Relaxed structures: Pnma ScAlO3(001) on C2/m Ca3V2O8(100)

1 cell of ScAlO3(001) on 1 of Ca3V2O8(100), with [100] along [010]; the film is strained by +5.0% and −2.1% in the plane and −0.6% along its normal. The learned potential PET-MAD placed the film on the substrate, for up to three pairs of terminations. DFT then relaxed up to 6 Å on each side of the interface, with the rest of the substrate held and the rest of the film rigid, and the same atoms of each slab alone.

The interface (16 Al, 15 Ca, 88 O, 16 Sc and 10 V atoms), relaxed in r2SCAN+rVV10:
145
Lattice="5.4834 0 0 0 7.0354 0 0 0 56" pbc="T T F"
O 2.097 4.153 7.593
O 2.01 1.525 8.341
Ca 0.077 4.885 8.316
V 2.572 3.038 8.765
O 4.307 3.152 9.142
O 4.167 6.466 9.383
Ca 0.233 1.307 9.846
O 1.269 6.131 9.807
O 1.573 3.381 10.162
V 2.831 6.451 10.457
O 2.695 0.863 11.329
Ca 0.07 4.714 11.495
O 3.135 5.219 11.613
O 5.306 2.42 11.921
Ca 2.814 2.927 12.26
O 0.067 6.73 12.431
V 0 1.21 13.132
O 1.403 4.289 13.802
O 4.081 4.289 13.802
Ca 2.742 6.346 13.953
O 1.403 1.368 14.104
O 4.081 1.368 14.104
V 0 4.446 14.774
O 0 5.962 15.518
Ca 2.742 2.64 15.615
O 0 3.215 15.969
O 2.742 0.326 16.197
Ca 0 0.901 16.55
O 2.742 4.614 16.648
V 2.742 6.13 17.392
O 1.339 2.173 18.062
O 4.144 2.173 18.062
Ca 0 4.231 18.213
O 1.339 6.288 18.364
O 4.144 6.288 18.364
V 2.742 2.331 19.034
O 2.742 3.847 19.778
Ca 0 0.525 19.875
O 2.742 1.1 20.229
O 0 5.246 20.457
Ca 2.742 5.821 20.81
O 0 2.499 20.908
V 0 4.015 21.652
O 1.403 0.058 22.322
O 4.081 0.058 22.322
Ca 2.742 2.115 22.473
O 1.403 4.173 22.624
O 4.081 4.173 22.624
V 0.003 0.309 23.275
O 0.101 1.904 23.772
Ca 2.583 5.722 24.133
O 0.129 6.204 24.574
O 2.918 0.838 24.71
Ca 5.33 3.866 24.777
O 2.79 3.518 24.993
V 3.061 2.063 25.863
O 4.68 2.15 26.451
O 2.067 5.723 26.605
O 4.675 4.916 26.822
Ca 0.352 0.163 27.074
O 1.92 1.856 27.111
V 3.314 5.444 27.705
Ca 0.549 3.424 28.023
O 3.855 6.903 28.389
O 2.598 4.368 28.902
O 5.32 1.957 29.622
O 5.28 4.757 29.674
O 1.236 6.856 29.874
Sc 4.632 6.845 30.343
Sc 3.942 3.353 30.439
Al 1.464 5.089 30.484
Al 1.373 1.514 30.598
O 1.803 3.276 30.995
O 3.207 1.164 31.277
O 3.226 5.486 31.341
O 0.469 1.129 32.105
O 0.544 5.437 32.087
O 4.525 3.322 32.364
Sc 1.96 6.799 32.84
Al 4.266 1.546 32.913
Al 4.297 5.104 32.907
Sc 1.11 3.337 33.018
O 4.007 6.84 33.492
O 2.571 1.984 33.817
O 2.575 4.667 33.831
O 5.296 1.981 34.472
O 5.301 4.674 34.47
O 1.294 6.843 34.777
Sc 3.841 3.325 35.268
Al 1.533 1.566 35.363
Al 1.533 5.084 35.363
Sc 4.71 6.843 35.459
O 1.772 3.325 35.949
O 3.231 1.14 36.281
O 3.233 5.508 36.28
O 0.489 1.14 36.893
O 0.49 5.509 36.892
O 4.514 3.325 37.224
Sc 1.968 6.843 37.714
Al 4.274 1.567 37.811
Al 4.275 5.083 37.809
Sc 1.099 3.325 37.906
O 4.036 6.842 38.396
O 2.576 1.992 38.728
O 2.577 4.657 38.727
O 5.317 1.991 39.34
O 5.319 4.657 39.339
O 1.294 6.843 39.671
Sc 3.841 3.325 40.161
Al 1.533 1.566 40.257
Al 1.533 5.084 40.257
Sc 4.71 6.843 40.352
O 1.772 3.325 40.842
O 3.231 1.14 41.175
O 3.233 5.508 41.174
O 0.489 1.14 41.786
O 0.49 5.509 41.786
O 4.514 3.325 42.118
Sc 1.968 6.843 42.608
Al 4.274 1.567 42.705
Al 4.275 5.083 42.703
Sc 1.099 3.325 42.799
O 4.036 6.842 43.29
O 2.562 2.004 43.604
O 2.562 4.647 43.604
O 5.321 2.007 44.22
O 5.322 4.643 44.219
O 1.287 6.843 44.582
Sc 3.794 3.325 44.959
Al 1.5 1.563 45.167
Al 1.501 5.087 45.166
Sc 4.71 6.842 45.308
O 1.772 3.324 45.735
O 3.27 1.259 45.962
O 3.269 5.392 45.963
O 0.423 1.156 46.7
O 0.423 5.493 46.699
Al 4.094 1.554 47.579
O 4.663 3.325 47.647
Al 4.094 5.096 47.579
Sc 1.33 3.326 47.721
Sc 1.904 6.842 47.666
O 4.051 6.843 48.075
O 2.414 1.761 48.378
O 2.411 4.89 48.378

The strained slab of Pnma ScAlO3(001) alone (16 Al, 48 O and 16 Sc atoms), relaxed in r2SCAN+rVV10:
80
Lattice="5.4834 0 0 0 7.0354 0 0 0 32" pbc="T T F"
O 5.186 1.779 6.67
O 5.186 4.902 6.67
O 1.328 6.858 6.97
Sc 4.088 3.341 7.309
O 1.939 3.341 7.417
Sc 4.68 6.858 7.365
Al 1.373 1.571 7.468
Al 1.373 5.111 7.468
O 3.188 1.174 8.333
O 3.189 5.507 8.333
O 0.549 1.266 9.081
O 0.549 5.415 9.08
O 4.546 3.34 9.296
Sc 1.994 6.858 9.73
Al 4.268 1.578 9.863
Al 4.268 5.103 9.863
Sc 1.071 3.34 10.082
O 4.05 6.858 10.453
O 2.601 2.021 10.806
O 2.601 4.66 10.806
O 5.325 2.017 11.431
O 5.326 4.664 11.43
O 1.318 6.858 11.743
Sc 3.865 3.341 12.234
Al 1.557 1.581 12.329
Al 1.557 5.099 12.329
Sc 4.734 6.858 12.425
O 1.796 3.34 12.915
O 3.255 1.155 13.247
O 3.257 5.524 13.246
O 0.513 1.155 13.859
O 0.514 5.525 13.859
O 4.538 3.34 14.19
Sc 1.992 6.858 14.681
Al 4.298 1.582 14.777
Al 4.299 5.099 14.775
Sc 1.123 3.34 14.872
O 4.06 6.858 15.362
O 2.6 2.007 15.694
O 2.601 4.673 15.694
O 5.341 2.007 16.306
O 5.343 4.673 16.305
O 1.318 6.858 16.637
Sc 3.865 3.341 17.128
Al 1.557 1.581 17.223
Al 1.557 5.099 17.223
Sc 4.734 6.858 17.319
O 1.796 3.34 17.808
O 3.255 1.155 18.141
O 3.257 5.524 18.14
O 0.513 1.155 18.753
O 0.514 5.525 18.753
O 4.538 3.34 19.084
Sc 1.992 6.858 19.574
Al 4.298 1.582 19.671
Al 4.299 5.099 19.669
Sc 1.123 3.34 19.765
O 4.06 6.858 20.256
O 2.586 2.019 20.571
O 2.586 4.663 20.57
O 5.345 2.023 21.186
O 5.346 4.658 21.186
O 1.311 6.858 21.548
Sc 3.818 3.34 21.925
Al 1.524 1.579 22.134
Al 1.525 5.103 22.133
Sc 4.734 6.857 22.274
O 1.796 3.34 22.701
O 3.294 1.274 22.928
O 3.293 5.407 22.929
O 0.447 1.172 23.666
O 0.447 5.509 23.666
Al 4.118 1.569 24.545
Al 4.118 5.112 24.545
O 4.687 3.341 24.613
Sc 1.928 6.858 24.632
Sc 1.354 3.341 24.688
O 4.075 6.858 25.041
O 2.438 1.777 25.344
O 2.436 4.906 25.344
